Relaxed structures: TiTa2Mo

In TiTa2Mo, a fraction x of the Mo atoms was replaced by W. Every composition used one cell of 12 atoms with 3 of these sites, and the atoms and the lattice relaxed.

TiTa2Mo (Immm), relaxed in HSE06:
{"group": "Immm", "cell": {"a": 3.249, "b": 4.626, "c": 9.102}, "sites": [["Mo", "2c", 0, 0, 0.5], ["Ta", "4j", 0, 0.5, 0.2333], ["Ti", "2a", 0, 0, 0]]}

Ti3Ta6Mo2W (Immm), relaxed in PBEsol:
{"group": "Immm", "cell": {"a": 4.58, "b": 9.07, "c": 9.665}, "sites": [["Mo", "4j", 0, 0.5, 0.1672], ["Ta", "4g", 0, 0.2617, 0], ["Ta", "8l", 0, 0.2619, 0.3329], ["Ti", "2c", 0, 0, 0.5], ["Ti", "4i", 0, 0, 0.1667], ["W", "2b", 0, 0.5, 0.5]]}

Ti3Ta6Mo2W (Immm), relaxed in HSE06:
{"group": "Immm", "cell": {"a": 4.622, "b": 9.115, "c": 9.757}, "sites": [["Mo", "4j", 0, 0.5, 0.1678], ["Ta", "4g", 0, 0.2659, 0], ["Ta", "8l", 0, 0.2653, 0.3325], ["Ti", "2c", 0, 0, 0.5], ["Ti", "4i", 0, 0, 0.1662], ["W", "2b", 0, 0.5, 0.5]]}

Ti3Ta6MoW2 (Immm), relaxed in PBEsol:
{"group": "Immm", "cell": {"a": 4.581, "b": 9.074, "c": 9.676}, "sites": [["Mo", "2b", 0, 0.5, 0.5], ["Ta", "4g", 0, 0.261, 0], ["Ta", "8l", 0, 0.261, 0.3337], ["Ti", "2c", 0, 0, 0.5], ["Ti", "4i", 0, 0, 0.1667], ["W", "4j", 0, 0.5, 0.166]]}

TiTa2W (Immm), relaxed in r2SCAN:
{"group": "Immm", "cell": {"a": 3.253, "b": 4.626, "c": 9.127}, "sites": [["Ta", "4j", 0, 0.5, 0.2382], ["Ti", "2a", 0, 0, 0], ["W", "2c", 0, 0, 0.5]]}

TiTa2W (Immm), relaxed in PBEsol:
{"group": "Immm", "cell": {"a": 3.228, "b": 4.583, "c": 9.073}, "sites": [["Ta", "4j", 0, 0.5, 0.2398], ["Ti", "2a", 0, 0, 0], ["W", "2c", 0, 0, 0.5]]}

TiTa2W (Immm), relaxed in HSE06:
{"group": "Immm", "cell": {"a": 3.254, "b": 4.626, "c": 9.131}, "sites": [["Ta", "4j", 0, 0.5, 0.2368], ["Ti", "2a", 0, 0, 0], ["W", "2c", 0, 0, 0.5]]}
